Relaxed structures: amorphous Al40Sn35Zn25 oxide

A learned potential made each cell by melting and quenching, and DFT then relaxed it at 0 K.

A cell of the glass, with its volume free (Al16O62Sn14Zn10), relaxed in r2SCAN+rVV10:
102
Lattice="10.5694 0 0 0 10.5694 0 0 0 10.5694" pbc="T T T"
O 9.065 6.758 0.017
Sn 1.82 10.173 0.045
O 8.34 4.357 0.052
O 9.007 9.452 0.068
Al 2.382 6.423 0.283
O 7.014 2.183 0.363
Al 7.341 9.653 0.627
Sn 7.233 6.083 0.741
O 2.149 1.615 0.771
Zn 5.397 3.182 0.838
O 3.87 10.148 0.762
O 2.888 4.661 0.927
Sn 10.365 8.021 1.013
O 6.495 8.115 0.966
O 9.929 1.876 1.099
Al 8.474 2.88 1.167
O 3.708 7.077 1.246
O 0.929 6.335 1.473
Zn 0.064 4.582 1.576
O 0.633 9.893 1.624
O 5.957 4.802 1.676
Zn 9.446 0.173 2.032
Sn 4.679 8.605 2.034
Al 3.722 0.936 2.115
Al 0.88 1.726 2.279
O 4.228 2.605 2.287
O 7.595 10.276 2.275
Al 3.057 3.893 2.482
O 9.074 3.907 2.609
O 1.346 3.422 2.675
O 7.813 6.258 2.726
Zn 2.482 6.857 2.941
O 9.549 8.246 2.878
O 4.991 0.004 3.028
O 7.274 2.464 3.038
O 2.959 8.706 3.124
O 2.321 0.836 3.211
Zn 7.622 8.223 3.203
Sn 6.928 4.595 3.429
O 10.202 1.374 3.537
O 5.632 7.678 3.522
O 3.112 5.108 3.748
Sn 6.668 0.748 4.03
Al 9.055 2.719 4.11
Zn 0.916 4.84 4.162
O 1.057 6.68 4.201
Al 10.389 7.836 4.4
Sn 2.523 9.93 4.598
O 0.616 9.365 4.807
O 7.097 9.506 4.811
O 5.499 4.522 4.869
O 10.314 3.692 5.067
Al 5.747 8.452 5.073
Zn 10.045 0.288 5.232
O 8.321 1.365 5.189
O 7.82 3.941 5.165
O 5.507 1.745 5.496
O 2.717 2.844 5.521
O 4.166 9.041 5.595
Sn 3.632 4.744 5.661
O 9.37 7.11 5.653
Al 6.261 3.323 6.099
Zn 9.064 5.137 6.123
O 2.455 0.247 6.43
O 5.942 7.403 6.433
O 1.702 5.037 6.494
O 0.053 1.372 6.707
Sn 0.941 3.121 6.676
Sn 3.81 1.757 6.885
O 3.793 6.232 7.015
Zn 8.839 2.036 7.143
O 4.705 3.693 7.105
Al 4.043 7.998 7.057
Al 9.535 7.612 7.361
O 2.27 8.152 7.382
O 10.353 9.208 7.376
O 7.121 2.934 7.624
O 9.837 3.867 7.647
Al 1.93 6.395 7.722
O 8.289 6.068 7.817
Al 1.492 9.803 7.751
O 5.027 0.839 8.188
O 2.265 2.577 8.175
O 0.189 6.554 8.217
Sn 6.705 7.36 8.238
O 8.23 8.58 8.258
O 8.411 0.784 8.578
O 4.953 8.467 8.553
Zn 4.573 4.937 8.793
Al 9.407 9.939 8.846
O 2.917 10.182 8.936
Sn 6.692 1.6 9.065
Sn 9.608 5.14 9.205
O 2.655 5.685 9.227
O 0.502 10.549 9.189
Al 4.62 10.03 9.353
O 6.085 6.013 9.575
O 4.408 3.195 9.769
Sn 2.365 3.331 10.044
O 6.221 10.378 10.082
O 0.499 4.144 10.241
O 1.499 8.1 10.402

A cell of the glass, with its volume free (Al16O62Sn14Zn10), relaxed in r2SCAN+rVV10:
102
Lattice="10.5879 0 0 0 10.5879 0 0 0 10.5879" pbc="T T T"
O 8.883 1.846 0.015
Zn 5.377 7.236 0.141
O 1.277 1.789 0.217
O 2.493 9.159 0.201
Al 5.119 4.223 0.254
O 0.563 4.372 0.273
Zn 9.707 5.633 0.338
O 3.408 3.807 0.53
O 8.171 4.382 0.666
Sn 2.187 5.423 0.833
Sn 5.717 0.571 1.186
O 3.863 6.469 1.385
O 6.75 7.181 1.536
O 4.868 9.344 1.48
O 1.318 7.11 1.684
Sn 2.264 2.424 1.75
Sn 8.536 2.666 1.808
O 5.759 4.755 1.813
Sn 3.085 8.302 1.976
Al 7.454 5.57 2.132
O 6.717 1.965 2.234
O 9.328 6.076 2.186
O 7.365 9.998 2.155
O 3.922 1.462 2.344
O 0.079 9.075 2.587
O 1.938 4.214 2.699
O 10.182 2.607 2.887
Al 4.916 5.92 2.933
Al 10.382 7.338 2.944
Sn 6.21 8.572 2.954
Zn 8.899 9.701 3.197
O 8.076 4.096 3.253
O 4.485 7.654 3.409
O 2.604 9.595 3.359
Zn 10.055 4.665 3.519
O 1.673 1.211 3.669
Al 3.472 0.503 3.826
O 6.566 6.023 3.789
Al 0.913 9.979 3.813
O 5.214 10.514 3.879
O 8.929 7.854 3.975
Zn 6.426 1.614 4.102
O 0.644 6.292 4.185
O 4.024 5.335 4.319
O 9.914 0.125 4.547
Al 7.13 4.584 4.682
Sn 2.173 4.85 4.728
Sn 0.068 1.965 4.872
O 6.631 8.462 4.97
O 6.066 3.252 5.087
O 0.459 3.904 5.19
Al 7.977 7.285 5.353
O 0.983 8.992 5.364
O 7.105 0.583 5.57
O 3.546 0.452 5.686
O 3.137 3.261 5.745
O 8.179 5.507 5.717
Sn 5.477 9.926 5.835
O 8.991 2.584 5.867
Zn 4.254 6.632 5.987
Zn 0.497 7.069 6.09
Al 4.824 3.506 6.297
O 4.017 8.528 6.283
O 2.331 6.055 6.372
Zn 9.869 9.632 6.442
O 1.058 1.07 6.475
O 9 7.896 6.697
Sn 2.35 9.55 6.71
Al 8.077 1.397 6.774
Zn 9.577 4.308 6.761
O 5.206 5.086 6.878
Sn 2.656 1.96 7.294
O 10.374 5.894 7.517
O 6.252 7.422 7.454
O 9.043 0.258 7.716
O 4.613 2.326 7.651
O 5.824 10.375 7.769
O 1.077 8.53 7.889
O 7.164 2.252 7.986
Zn 1.637 5.391 8.106
Al 6.114 5.84 8.152
O 2.852 0.085 8.304
Al 8.952 6.94 8.267
O 1.836 3.383 8.442
Al 6.263 8.815 8.519
O 9.79 3.337 8.645
O 7.813 5.417 8.556
Al 5.722 1.461 8.866
O 7.904 8.553 9.099
Sn 7.962 3.454 9.404
O 4.825 8.623 9.502
Al 0.615 3.013 9.701
O 5.334 5.572 9.706
O 2.072 6.472 9.682
Al 3.678 9.957 9.727
Sn 8.722 10.358 9.671
O 9.858 7.092 9.802
Sn 0.918 8.213 9.88
O 6.825 0.305 10.045
O 6.067 2.936 10.09
O 4.465 0.878 10.177
O 10.435 9.831 10.353

A cell of the glass, with its volume free (Al16O62Sn14Zn10), relaxed in r2SCAN+rVV10:
102
Lattice="10.5215 0 0 0 10.5215 0 0 0 10.5215" pbc="T T T"
O 4.942 2.372 0.052
Al 1.862 9.962 0.118
O 0.359 5.045 0.405
O 6.105 5.074 0.427
Sn 2.307 5.506 0.359
Zn 3.103 2.283 0.668
O 9.911 7.695 0.706
O 3.27 9.081 0.693
O 9.327 0.701 0.904
Sn 6.553 3.12 0.981
O 8.646 3.47 1.079
O 5.484 8.042 1.214
Zn 9.358 5.996 1.398
Sn 6.483 9.926 1.497
O 1.053 10.025 1.687
O 2.981 4.11 1.795
Sn 9.705 9.343 1.753
O 2.049 6.867 1.925
O 7.036 1.405 2.119
Zn 6.305 6.334 2.058
Al 9.173 1.96 2.176
O 0.406 2.367 2.157
O 2.883 1.169 2.283
Sn 3.747 8.064 2.369
O 7.895 8.987 2.567
Al 1.12 0.913 2.844
Zn 1.284 3.853 2.791
O 6.072 3.853 2.816
O 8.061 6.125 2.822
O 4.5 6.236 2.848
O 0.018 5.249 3.095
O 5.133 9.824 3.116
Al 0.855 6.799 3.251
O 10.17 8.036 3.309
O 9.859 0.424 3.358
Sn 4.198 4.272 3.449
O 8.646 2.844 3.701
Al 8.41 7.644 3.878
O 2.781 8.994 3.913
Sn 3.699 0.554 3.983
O 4.694 2.321 4.325
Sn 6.733 2.47 4.364
O 6.498 7.598 4.365
O 2.396 3.985 4.467
Sn 9.157 4.665 4.463
O 7.202 0.508 4.595
O 1.784 1.277 4.564
O 1.792 6.63 4.725
Al 8.939 0.069 4.796
O 7.239 4.43 5.22
O 9.142 6.482 5.212
O 8.521 8.949 5.173
Sn 6.213 9.394 5.215
O 4.567 5.091 5.277
Al 2.331 8.187 5.426
Zn 6.115 6.159 5.525
Al 1.603 2.733 5.667
Al 2.902 5.524 5.681
O 4.385 10.244 5.692
O 0.065 3.768 5.759
O 9.474 0.773 6.283
O 7.001 2.331 6.42
O 3.246 7.103 6.586
Zn 8.367 7.482 6.649
O 1.468 9.077 6.659
O 2.535 4.269 6.922
Al 7.108 4.034 7.021
O 6.517 8.647 6.985
O 1.96 1.739 7.229
O 7.229 5.89 7.278
Zn 3.414 0.188 7.374
Al 8.366 1.613 7.397
Zn 0.568 4.793 7.37
Zn 10.32 9.813 7.429
O 4.619 1.61 8.053
O 8.456 3.405 8.055
O 5.617 4.288 8.137
O 8.922 8.555 8.141
Sn 3.825 3.402 8.209
O 0.734 6.468 8.237
O 7.301 0.382 8.297
Sn 2.254 7.825 8.263
Al 7.217 9.088 8.596
O 3.686 9.203 8.572
O 9.806 1 8.735
Al 0.941 1.729 8.717
O 0.464 3.402 8.774
Sn 6.548 5.891 9.195
O 6.073 7.787 9.281
Al 5.776 1.23 9.363
Zn 9.954 7.463 9.38
O 1.009 9.05 9.363
O 3.356 6.806 9.75
O 2.853 3.897 9.797
Sn 9.444 3.998 9.816
O 8.523 5.782 9.755
Al 8.483 0.606 9.901
O 1.971 1.089 9.987
O 7.311 1.991 9.978
Al 4.595 8.601 10.044
O 5.413 10.265 10.271
O 7.83 9.532 10.368

A cell of the glass, with its volume free (Al16O62Sn14Zn10), relaxed in r2SCAN+rVV10:
102
Lattice="10.4624 0 0 0 10.4624 0 0 0 10.4624" pbc="T T T"
Sn 2.591 10.204 0.235
O 1.261 3.849 0.355
Al 7.688 3.084 0.533
O 5.651 6.384 0.459
Sn 9.937 1.091 0.584
Sn 4.965 2.1 0.586
O 2.682 6.066 0.648
Al 10.344 4.829 0.766
Zn 7.584 6.062 0.822
Zn 0.053 8.044 1.018
Zn 4.994 8.441 1.194
O 6.713 9.391 1.163
O 0.744 9.91 1.324
O 3.122 1.747 1.531
Sn 4.248 5.294 1.526
O 6.154 3.447 1.552
O 8.924 4.057 1.572
Al 1.85 2.95 1.687
O 8.277 1.611 1.825
O 0.06 6.247 1.796
O 3.519 9.675 2.041
O 0.297 2.246 2.105
O 5.528 1.112 2.52
O 4.397 7.19 2.535
O 2.792 4.123 2.566
Sn 7.284 0.009 2.812
O 7.559 6.126 2.763
O 9.167 9.555 2.876
Al 9.326 2.891 3.026
O 1.37 8.127 3.159
Al 0.53 9.696 3.222
Sn 3.642 0.774 3.369
Al 0.611 6.532 3.437
Zn 5.928 3.061 3.51
O 4.935 4.908 3.515
O 1.638 0.61 3.697
Sn 5.919 6.743 3.783
Zn 3.21 8.245 3.781
O 6.644 8.698 3.807
O 9.976 4.655 3.969
O 7.779 3.39 4.119
Al 8.259 5.143 4.067
Al 3.205 4.42 4.277
O 1.907 5.793 4.446
O 9.789 1.836 4.452
O 4.154 2.525 4.45
Zn 8.554 8.472 4.496
O 9.937 7.123 4.747
O 7.188 0.676 4.757
O 3.978 9.95 4.877
O 4.567 7.343 5.098
O 0.163 9.643 5.095
Al 0.714 0.947 5.23
O 1.827 3.288 5.197
O 7.194 5.935 5.249
Zn 5.823 9.52 5.538
Sn 0.602 4.784 5.744
Sn 8.382 1.992 5.88
O 3.779 4.74 6.034
Al 0.419 8.084 6.05
O 2.226 8.21 6.238
O 2.292 0.919 6.262
O 7.422 8.437 6.306
Sn 3.483 2.728 6.434
O 9.674 3.742 6.706
Al 3.083 9.749 6.654
O 10.224 1.174 6.84
Sn 3.791 6.737 6.786
Al 7.078 6.739 6.81
O 0.551 6.386 6.987
O 4.581 8.961 7.194
O 7.586 0.647 7.35
O 7.302 3.151 7.28
O 4.876 1.728 7.38
O 9.752 8.668 7.478
O 5.6 6.293 7.637
Al 8.124 9.464 7.606
O 8.343 6.106 7.815
O 2.193 3.04 7.995
Sn 1.25 1.257 8.117
Al 6.45 1.811 8.103
Sn 8.718 4.135 8.434
O 2.313 10.063 8.391
O 2.983 6.113 8.479
Sn 9.949 7.042 8.677
O 6.975 8.945 8.873
Zn 5.083 9.485 8.943
Zn 5.598 5.293 9.277
Zn 2.483 4.364 9.43
O 10.089 5.227 9.512
O 0.992 7.821 9.744
O 9.137 2.608 9.831
Al 2.609 7.169 9.824
O 6.596 1.974 9.856
O 7.361 4.556 9.883
O 4.336 0.533 9.998
O 9.084 10.176 9.955
O 1.262 1.267 10.096
O 3.696 8.509 10.114
O 4.276 3.93 10.256
Al 7.854 9.037 10.37
O 8.756 7.505 10.457

A cell of the glass, with its volume free (Al16O62Sn14Zn10), relaxed in r2SCAN+rVV10:
102
Lattice="10.7249 0 0 0 10.7249 0 0 0 10.7249" pbc="T T T"
O 0.415 7.534 0.288
O 7.034 1.084 0.515
O 0.863 3.787 0.642
O 9.868 0.873 0.764
O 1.849 1.408 0.835
Zn 2.85 10.444 0.755
O 9.554 5.328 1.032
Sn 0.831 5.743 0.987
O 7.184 6.264 0.956
Al 5.544 6.894 1.075
Al 9.972 8.611 1.119
Al 5.56 1.655 1.312
O 8.356 9.43 1.286
O 4.45 0.402 1.791
Al 1.529 2.768 1.871
O 5.708 8.406 1.977
O 2.961 8.953 1.996
O 0.38 9.563 2.071
O 4.718 5.817 2.253
Al 8.33 6.023 2.279
O 9.485 7.401 2.46
O 2.867 3.587 2.728
Al 4.554 9.602 2.733
Sn 10.139 0.524 2.822
O 5.613 2.569 2.828
O 1.355 6.041 2.862
O 7.865 4.502 2.991
Sn 7.578 8.805 3.013
O 0.334 2.348 3.105
Zn 5.971 4.523 3.064
Al 1.769 9.271 3.337
O 8.388 1.64 3.44
Sn 3.191 5.518 3.493
O 6.199 10.059 3.76
O 7.51 6.975 3.87
Zn 10.575 6.907 4.014
O 8.99 9.935 3.984
O 1.118 0.047 4.071
Al 8.489 3.305 4.054
Sn 4.055 2.551 4.152
O 3.55 9.577 4.259
Sn 6.911 0.939 4.735
O 4.565 4.448 4.652
O 0.89 8.35 4.703
O 9.935 3.876 4.819
O 2.34 2.238 5.041
Al 0.554 2.605 4.964
O 2.987 6.594 5.125
O 7.111 2.982 5.194
O 4.99 1.26 5.307
Zn 2.615 0.203 5.433
Zn 10.371 9.866 5.446
O 10.316 1.303 5.721
Al 7.344 6.924 5.715
Zn 4.426 8.531 5.653
O 0.059 6.194 5.839
O 5.627 7.078 5.913
O 8.365 8.175 6.346
O 7.95 5.358 6.392
Zn 4.36 5.702 6.468
Sn 1.57 7.309 6.528
O 7.572 0.486 6.589
O 0.872 3.45 6.655
O 2.547 9.017 6.677
Sn 9.946 4.662 6.764
Sn 6.887 3.691 7.057
O 2.603 0.827 7.288
O 4.946 9.585 7.269
O 8.77 3.125 7.405
O 10.056 10.07 7.386
Sn 9.452 1.231 7.533
Al 1.718 2.273 7.665
O 2.904 6.253 7.721
O 5.309 4.576 7.77
Sn 6.254 0.016 8.11
O 0.339 7.807 8.159
Sn 9.022 8.535 8.189
O 6.149 2.068 8.319
Sn 3.194 9.949 8.339
O 2.752 3.187 8.719
O 0.362 1.795 8.787
O 10.309 4.971 8.807
O 8.096 6.98 8.98
O 7.497 9.674 9.203
O 8.473 1.28 9.305
Zn 4.204 2.186 9.267
Zn 1.33 4.217 9.433
Al 3.299 6.669 9.391
O 4.528 0.259 9.471
O 2.754 8.313 9.493
O 7.417 4.053 9.633
Al 0.901 8.62 9.656
Zn 5.498 4.721 9.762
O 1.568 10.322 9.805
Al 7.102 2.315 9.913
Sn 8.707 5.492 9.988
O 9.881 9.347 10.06
O 4.874 6.489 10.194
Al 0.563 0.992 10.386
O 2.298 5.674 10.388
Al 8.416 10.662 10.622
O 5.366 2.898 10.719

A cell of the glass, with its volume free (Al16O62Sn14Zn10), relaxed in r2SCAN+rVV10:
102
Lattice="10.6647 0 0 0 10.6647 0 0 0 10.6647" pbc="T T T"
Sn 6.542 10.373 0.048
Zn 5.114 2.268 0.24
O 4.557 9.866 0.16
O 5.724 4.287 0.344
Zn 7.732 4.71 0.522
O 4.793 7.109 0.527
Al 8.814 8.041 0.53
O 2.469 8.739 0.593
Al 1.098 7.693 0.831
O 0.831 3.066 0.925
Al 1.832 1.578 1.059
O 3.037 4.98 1.124
O 10.357 8.66 1.114
Al 4.714 5.467 1.212
O 8.685 6.341 1.192
O 7.606 9.134 1.233
O 3.553 1.827 1.289
Zn 9.612 2.616 1.422
Al 4.093 8.569 1.4
O 6.094 0.941 1.555
O 1.107 0.432 2.158
O 7.712 3.476 2.212
O 0.942 6.515 2.21
O 9.037 0.981 2.276
Sn 1.609 4.345 2.408
O 5.459 8.665 2.564
Zn 10.024 9.897 2.636
O 5.408 5.7 2.84
O 3.337 7.706 2.903
Sn 7.273 1.537 3.013
Al 3.926 1.926 2.98
O 10.328 4.284 2.984
Sn 9.584 6.419 3.029
Al 7.147 8.866 3.101
O 2.292 2.642 3.333
O 8.815 8.264 3.301
O 5.439 2.679 3.384
Al 4.986 7.292 3.672
Sn 6.607 4.355 3.766
O 3.549 0.637 4.129
Sn 1.384 0.82 4.085
O 7.047 10.454 4.055
O 2.407 5.06 4.15
O 8.369 5.248 4.182
Sn 1.993 7.023 4.181
Al 9.462 3.642 4.426
O 0.474 9.655 4.374
O 6.525 7.691 4.513
O 10.388 1.943 4.602
O 0.092 6.685 4.662
O 7.829 2.744 4.765
O 4.078 6.647 5.142
Zn 3.802 4.426 5.421
O 5.764 4.198 5.578
Al 6.49 10.363 5.74
O 2.247 8.257 5.824
O 4.808 9.732 5.969
O 1.753 0.543 6.092
O 9.995 3.946 6.093
Al 7.144 7.558 6.144
Sn 3.837 0.905 6.15
O 5.903 1.336 6.211
Zn 10.038 5.889 6.298
O 3.25 2.845 6.51
Al 6.803 2.893 6.454
O 7.547 9.232 6.535
Sn 0.646 9.333 6.468
Sn 10.077 1.903 6.587
Sn 4.056 8.003 6.615
O 8.139 6.284 6.71
O 9.834 10.573 6.985
O 5.779 7.24 7.231
O 0 7.534 7.211
O 8.24 2.114 7.412
O 6.737 3.971 7.995
O 3.531 0.645 8.145
Al 7.902 5.372 8.168
O 0.44 2.076 8.266
Zn 8.404 9.477 8.277
Sn 2.558 2.475 8.461
O 1.214 9.53 8.505
O 3.768 8.344 8.558
O 9.608 5.379 8.667
O 1.687 4.191 8.904
O 4.302 5.733 8.92
Al 10.387 6.999 8.854
Zn 0.053 0.266 9.206
Al 8.078 1.888 9.201
Al 5.413 4.384 9.167
O 6.613 9.036 9.239
O 4.271 3.049 9.274
Sn 5.496 7.38 9.285
Zn 10.548 3.809 9.397
O 6.941 5.955 9.523
O 9.125 8.041 9.468
O 8.841 0.326 9.6
Sn 2.911 9.897 9.551
O 6.459 1.421 9.654
Zn 2.586 5.565 9.829
O 1.015 6.745 10.023
O 1.84 0.932 10.095
O 8.827 3.167 10.24
